Relaxed structures: amorphous Si42Mg38Ta20 oxynitride with 24% N

A learned potential made each cell by melting and quenching, and set its density. DFT then relaxed only the atoms.

A cell of the glass (Mg12N12O37Si14Ta6), relaxed in r2SCAN:
81
Lattice="10.1379 0 0 0 10.1379 0 0 0 10.1379" pbc="T T T"
Si 7.492 8.146 0.414
O 2.431 3.304 0.574
Ta 7.22 1.288 0.654
Mg 4.205 8.913 0.67
O 0.777 0.226 0.919
Mg 9.5 6.134 0.914
O 7.84 9.631 1.085
Mg 2.4 1.413 1.248
O 8.891 2.135 1.215
N 6.954 4.668 1.748
O 7.873 7.177 1.761
O 10.004 4.517 1.909
O 0.613 7.319 1.853
Mg 9.78 9.129 2.011
Mg 1.777 4.184 2.114
N 6.248 1.919 2.225
O 3.091 8.118 2.158
O 5.244 9.691 2.185
Si 9.579 3.038 2.408
Si 7.005 6.13 2.711
O 0.924 2.432 2.823
Si 1.946 7.156 2.764
O 3.507 1.408 2.86
Si 6.713 3.407 2.968
O 2.615 5.657 3.006
O 5.515 6.601 3.048
Si 5.06 0.907 3.054
Mg 4.655 8.27 3.314
N 8.353 3.06 3.673
O 9.249 9.851 3.715
O 5.534 3.841 3.945
Mg 4.347 5.346 3.995
O 7.796 5.999 4.142
Mg 2.077 1.469 4.248
O 1.487 7.585 4.276
N 5.33 0.56 4.731
Si 8.616 9.402 5.094
O 4.277 7.905 5.192
N 7.205 8.47 5.249
Ta 8.974 2.347 5.412
O 0.606 2.093 5.524
O 1.961 9.849 5.534
Si 1.333 8.386 5.648
O 3.255 2.197 5.716
O 9.811 8.57 5.943
O 8.253 0.671 5.977
Si 4.673 1.492 5.984
Ta 7.418 6.539 6.014
Ta 5.451 8.933 6.126
O 6.293 5.066 6.274
O 5.802 2.551 6.71
O 3.666 5.285 6.792
Mg 1.87 1.142 6.915
O 1.7 7.313 6.93
O 8.599 3.288 6.958
O 8.926 6.262 7.058
N 4.505 0.308 7.269
N 6.109 7.523 7.35
Ta 5.036 4.196 7.544
Si 2.613 6.178 7.773
Mg 7.321 1.954 7.902
Mg 9.756 7.943 7.927
Mg 9.671 4.627 8.097
O 0.708 9.626 8.15
N 3.873 2.82 8.519
N 1.659 4.989 8.529
N 1.111 2.24 8.617
O 3.717 7.027 8.7
Si 4.359 1.114 8.817
Si 5.411 6.949 8.816
O 8.467 0.907 9.032
Si 2.266 3.434 9.097
N 5.788 5.229 9.059
Ta 0.184 0.759 9.353
O 5.871 0.883 9.442
O 6.975 3.006 9.651
O 8.531 5.09 9.668
O 8.833 7.854 9.671
O 3.406 0.405 9.923
Si 7.07 4.563 10.121
N 5.904 7.906 10.096

A cell of the glass (Mg12N11O37Si12Ta7), relaxed in r2SCAN:
79
Lattice="10.0377 0 0 0 10.0377 0 0 0 10.0377" pbc="T T T"
O 0.58 3.929 0.129
O 9.98 1.364 0.617
O 3.893 2.449 0.651
N 5.96 5.614 0.84
O 6.49 1.067 0.891
Mg 1.217 5.901 1.092
O 3.647 7.234 1.182
Si 0.254 2.771 1.345
O 8.778 8.825 1.365
Mg 7.687 4.644 1.455
O 3.568 9.916 1.48
Mg 8.289 0.854 1.738
Si 4.562 5.966 1.686
O 9.217 6.006 1.724
O 3.423 4.75 1.81
Si 3.333 3.116 2.007
N 1.669 2.836 2.321
N 8.906 3.076 2.317
O 1.22 7.518 2.306
Mg 5.407 0.478 2.459
Ta 9.142 7.619 2.71
Ta 2.738 8.638 2.784
N 1.55 0.043 3.294
O 4.932 6.208 3.28
O 7.311 7.437 3.288
O 4.921 8.778 3.312
O 7.271 0.463 3.418
N 3.958 2.279 3.404
Si 5.782 7.514 3.881
Ta 1.944 1.682 3.967
O 6.806 4.292 4.007
Ta 8.476 3.601 4.162
O 9.669 8.335 4.441
O 2.758 8.047 4.602
O 9.587 4.942 4.745
Si 7.272 0.651 5.032
Si 4.466 2.074 5.062
Mg 5.121 5.173 5.178
O 5.715 1.098 5.328
O 0.802 2.6 5.333
N 8.33 1.977 5.383
O 3.162 1.128 5.472
O 5.709 7.163 5.452
O 3.111 5.726 5.732
Mg 1.192 5.02 5.811
O 4.476 3.429 5.899
Si 2.692 7.267 6.033
N 7.637 9.356 6.075
Ta 9.434 8.769 6.274
Si 9.714 1.913 6.383
N 1.03 7.151 6.596
N 0.318 0.362 6.793
Mg 5.751 8.435 7.018
Mg 2.506 0.189 7.113
O 3.529 8.174 7.143
O 6.844 4.433 7.331
Mg 3.478 3.688 7.614
O 1.586 4.182 7.604
N 9.286 2.879 7.802
O 3.098 1.82 8.185
Si 7.619 3.271 8.174
Si 0.515 6.85 8.182
O 6.632 2.007 8.322
O 9.482 8.115 8.325
O 9.589 5.533 8.36
Si 0.283 4.065 8.522
O 4.369 5.252 8.488
O 6.573 7.257 8.494
Ta 6.117 5.482 8.929
N 5.113 9.899 8.92
Mg 0.009 0.133 9.111
O 2.151 9.634 9.145
O 7.974 10.008 9.131
Mg 3.226 7.819 9.248
Si 6.555 0.714 9.333
O 1.568 6.774 9.391
O 7.598 4.079 9.603
Mg 7.934 8.159 9.616
Ta 3.605 0.769 9.696

A cell of the glass (Mg12N12O37Si14Ta6), relaxed in r2SCAN:
81
Lattice="10.1379 0 0 0 10.1379 0 0 0 10.1379" pbc="T T T"
Si 7.498 3.753 0.071
O 6.014 4.454 0.124
Si 1.077 2.295 0.222
Mg 1.428 9.653 0.151
O 2.366 1.347 0.332
O 5.954 7.225 0.261
N 7.552 9.651 0.558
N 9.975 1.193 0.835
O 3.623 4.87 0.806
O 1.258 3.573 1.223
N 9.673 7.056 1.343
N 4.466 9.996 1.622
O 7.813 4.065 1.709
Mg 6.425 5.734 1.671
O 1.914 8.381 1.732
Si 2.45 4.486 1.822
Mg 8.252 8.501 2.247
Mg 6.224 0.615 2.316
O 1.794 5.819 2.439
Si 0.895 7.182 2.38
O 8.053 1.597 2.499
Si 9.621 1.07 2.573
Ta 3.387 9.151 2.807
O 9.698 9.634 2.851
N 5.811 2.631 3.018
Si 7.419 3.037 2.956
O 7.2 6.97 2.973
O 3.145 3.573 3.065
O 5.175 5.277 3.24
Si 4.74 3.744 3.611
O 6.967 9.626 3.78
O 2.519 0.251 3.899
N 0.167 1.807 3.939
O 4.344 7.876 3.885
O 0.662 7.525 3.967
Mg 2.128 2.216 4.283
O 8.212 3.568 4.266
Ta 5.951 6.917 4.339
Mg 0.519 9.619 4.602
Si 9.651 3.069 4.895
O 0.648 4.209 4.972
O 4.48 3.467 5.237
Mg 0.282 6.065 5.212
Si 7.398 9.472 5.313
O 6.331 5.54 5.555
O 8.949 9.556 5.731
N 6.792 7.975 5.806
O 6.631 0.421 6.396
O 2.262 2.308 6.39
O 9.329 2.621 6.493
O 4.081 9.472 6.494
O 1.249 9.839 6.557
N 9.107 5.91 6.743
Ta 3.86 3.01 6.963
Ta 7.371 6.501 6.987
O 2.229 7.558 7.083
Si 2.611 9.184 7.185
Si 5.275 0.09 7.327
Mg 0.681 1.474 7.347
Mg 7.849 1.719 7.515
Mg 9.538 8.914 7.556
N 4.775 1.619 7.865
Mg 9.974 4.27 7.875
O 5.914 5.824 8.081
O 3.689 4.418 8.199
O 9.137 0.454 8.475
Si 1.837 7.035 8.606
N 8.003 7.713 8.655
O 5.713 9.35 8.655
O 2.755 9.679 8.71
O 0.721 2.732 8.849
N 0.881 5.718 8.905
O 0.664 8.193 9.085
O 3.298 7.012 9.327
Ta 4.621 5.628 9.409
O 8.509 4.831 9.47
N 7.621 2.231 9.564
Ta 9.455 6.584 9.655
Si 6.786 8.489 9.656
Mg 4.06 0.613 9.841
Si 8.507 0.822 10.003

A cell of the glass (Mg12N12O37Si14Ta6), relaxed in r2SCAN:
81
Lattice="10.1379 0 0 0 10.1379 0 0 0 10.1379" pbc="T T T"
O 1.192 6.606 0.091
O 0.063 3.957 0.228
Si 4.092 6.045 0.189
N 5.722 5.393 0.273
O 6.378 2.477 0.543
N 3.219 4.573 0.593
Ta 8.371 7.418 0.93
O 9.428 8.969 0.94
O 3.942 7.37 1.08
O 10.121 1.435 1.244
Mg 5.492 8.611 1.259
Ta 5.763 3.865 1.524
O 4.266 0.017 1.58
Mg 2.027 7.408 1.636
N 1.776 9.475 1.625
Si 0.189 10.055 1.779
O 9.198 6.256 2.159
O 6.937 7.592 2.156
Si 2.827 4.371 2.262
Mg 9.906 4.374 2.282
O 1.564 3.459 2.553
Si 3.04 9.998 2.649
O 4.225 3.61 2.815
N 7.094 4.304 2.798
O 2.671 5.884 2.87
O 9.75 10.034 3.285
Mg 7.46 6.334 3.633
O 8.515 2.217 3.716
O 3.413 8.752 3.817
N 2.718 0.967 3.899
Si 7.308 3.251 4.124
Mg 3.64 6.845 4.296
Si 9.134 0.86 4.436
Mg 1.403 2.632 4.378
O 0.207 4.445 4.419
Mg 4.222 2.228 4.49
O 5.719 6.94 4.637
O 6.103 2.331 4.664
O 9.073 6.968 5.03
Si 3.143 9.906 5.096
O 8.052 10.092 5.242
O 7.644 4.353 5.331
O 0.21 1.423 5.352
O 2.968 3.308 5.616
O 2.302 5.945 5.647
Ta 0.229 5.798 5.663
O 4.451 0.392 5.8
O 1.937 9.161 5.95
Mg 6.473 0.904 6.092
Si 5.603 7.096 6.229
Mg 8.491 8.465 6.274
O 4.128 7.831 6.52
O 5.186 5.477 6.611
O 8.113 2.19 6.653
Si 8.138 3.781 6.797
Ta 3.164 4.658 6.876
O 9.536 4.653 7.018
Mg 9.699 1.166 7.173
N 6.735 7.845 7.212
Si 1.136 8.565 7.281
N 0.626 6.934 7.422
O 9.912 9.396 7.394
O 6.841 0.344 8.065
Si 3.755 7.976 8.129
N 7.294 4.006 8.212
N 1.827 4.403 8.21
N 4.293 3.583 8.369
O 2.339 8.797 8.436
Ta 5.701 4.879 8.472
Si 6.41 8.98 8.471
N 3.926 6.404 8.676
O 4.753 9.075 8.82
O 9.505 1.876 8.944
Mg 7.491 2.021 9.018
Ta 0.312 5.692 8.971
Si 2.838 3.515 9.362
O 8.691 6.315 9.527
N 2.095 2.055 9.747
O 6.933 8.509 9.934
Mg 2.93 0.175 10.078
Si 0.42 2.349 10.079

A cell of the glass (Mg12N11O37Si12Ta7), relaxed in r2SCAN:
79
Lattice="10.0377 0 0 0 10.0377 0 0 0 10.0377" pbc="T T T"
O 5.533 3.438 0.151
O 0.397 5.342 0.245
O 9.439 8.559 0.183
Mg 2.459 1.698 0.324
O 0.834 0.568 0.463
N 8.298 3.436 0.649
N 7.843 6.535 0.807
O 2.022 7.612 0.824
O 6.832 1.107 0.888
O 3.928 5.537 0.9
Si 6.793 2.793 1.001
O 4.005 0.65 1.18
O 4.64 8.273 1.246
Ta 9.072 5.016 1.377
Si 8.741 7.844 1.478
O 3.016 3.039 1.744
Ta 4.458 4.057 1.9
O 7.733 8.871 2.241
Si 7.318 0.432 2.348
Mg 0.404 0.456 2.351
Si 1.558 7.711 2.444
O 6.149 3.163 2.46
N 9.929 7.362 2.577
Ta 4.148 9.626 2.682
O 8.633 1.207 2.815
N 2.081 9.241 3.08
O 9.412 4.617 3.23
N 5.975 0.213 3.312
O 2.394 6.569 3.253
O 4.488 5.051 3.621
O 1.019 1.702 3.683
Mg 9.432 2.735 3.932
O 4.738 7.799 3.917
Si 3.761 6.491 4.145
N 3.851 0.897 4.345
Mg 6.723 8.425 4.278
Mg 9.629 6.301 4.53
Ta 2.044 0.537 4.776
Ta 5.684 1.097 5.219
O 7.856 7.166 5.257
N 6.257 2.902 5.488
Mg 4.817 4.416 5.647
O 7.115 9.934 5.6
O 0.25 9.635 5.695
O 8.895 2.324 5.796
N 3.502 6.119 5.757
O 8.369 4.828 5.961
O 1.902 1.91 6.172
N 0.796 6.993 6.236
Si 7.721 3.316 6.291
N 2.667 9.256 6.406
Mg 8.755 0.495 6.49
Si 7.576 6.163 6.492
O 6.02 5.715 6.638
Si 1.109 8.596 6.624
Si 2.109 6.047 6.738
O 1.544 4.516 6.819
O 4.944 0.58 6.917
Mg 4.589 7.018 7.244
O 4.123 3.692 7.486
Ta 2.37 2.979 7.592
Si 3.626 9.959 7.601
O 7.534 3.341 7.909
O 7.983 6.616 8.033
O 0.778 8.814 8.278
Mg 5.782 4.289 8.424
N 2.731 6.515 8.355
O 9.152 0.785 8.466
O 3.045 1.145 8.516
O 4.204 8.793 8.643
Mg 9.226 2.754 8.966
O 1.24 2.914 9.077
O 5.565 6.397 9.105
Mg 0.813 6.964 9.277
Si 0.011 9.824 9.346
Si 7.065 7.103 9.355
O 6.893 8.667 9.371
Ta 3.694 7.123 9.932
Mg 5.449 9.747 9.997

A cell of the glass (Mg12N12O37Si14Ta6), relaxed in r2SCAN:
81
Lattice="10.1379 0 0 0 10.1379 0 0 0 10.1379" pbc="T T T"
O 3.797 0.656 0.011
Mg 0.504 2.032 0.104
Si 6.404 7.501 0.167
O 6.793 5.963 0.375
Mg 8.614 4.953 0.648
O 4.835 7.81 0.585
N 7.304 3.129 0.738
O 4.039 3.357 0.679
O 0.464 4.027 0.802
Ta 2.339 4.534 0.904
Si 9.104 8.215 0.99
N 7.385 8.591 1.065
Mg 5.8 4.449 1.221
O 2.628 6.341 1.221
O 9.19 6.673 1.606
O 1.305 1.71 1.888
Mg 3.033 0.696 1.955
O 6.309 0.836 2.045
N 9.97 9.222 2.026
Si 7.236 2.231 2.164
O 2.65 8.895 2.194
Ta 4.021 7.233 2.398
Si 6.628 9.401 2.401
O 4.842 5.584 2.557
N 8.816 1.815 2.697
N 2.215 4.16 2.844
Ta 0.467 3.179 2.886
O 9.21 4.602 2.891
Si 9.162 0.195 3.045
O 6.344 3.332 3.031
O 5.351 8.604 2.993
Si 9.201 6.246 3.251
Ta 1.288 8.649 3.545
O 7.766 9.537 3.594
O 3.583 1.47 3.708
Mg 4.429 3.27 3.7
N 0.491 6.929 3.895
O 7.83 6.4 4.046
O 3.18 7.205 4.111
O 0.062 10.129 4.255
Mg 7.227 4.514 4.489
Mg 1.986 5.608 4.525
O 0.383 3.265 4.761
N 2.273 9.541 5.13
Si 3.099 0.888 5.158
O 5.445 3.193 5.442
Mg 7.615 8.862 5.616
Mg 4 8.42 5.669
O 2.444 2.146 6.006
O 4.397 0.464 6.1
O 5.929 7.922 6.063
Mg 0.478 10.127 6.128
O 6.955 0.559 6.231
Si 9.699 3.135 6.216
N 8.301 4.085 6.162
N 2.708 5.197 6.417
O 9.567 1.571 6.49
Ta 5.664 1.859 6.692
N 9.251 8.947 7.016
Ta 2.494 3.543 7.373
O 0.593 3.622 7.404
O 6.422 5.678 7.431
Si 5.667 7.142 7.448
Si 7.983 5.087 7.469
Mg 8.379 0.58 7.673
Si 2.624 6.328 7.738
N 3.962 7.42 7.73
O 8.959 6.331 7.754
O 1.274 7.27 7.847
N 4.268 2.578 8.045
Si 9.796 7.708 7.98
O 6.837 1.979 8.303
O 6.337 7.999 8.728
O 8.258 4.193 8.846
O 2.605 5.141 8.94
Mg 4.113 8.911 9.276
O 9.036 1.586 9.364
O 2.135 2.632 9.388
Si 7.827 2.672 9.369
Si 3.726 2.196 9.581
O 9.614 8.066 9.607
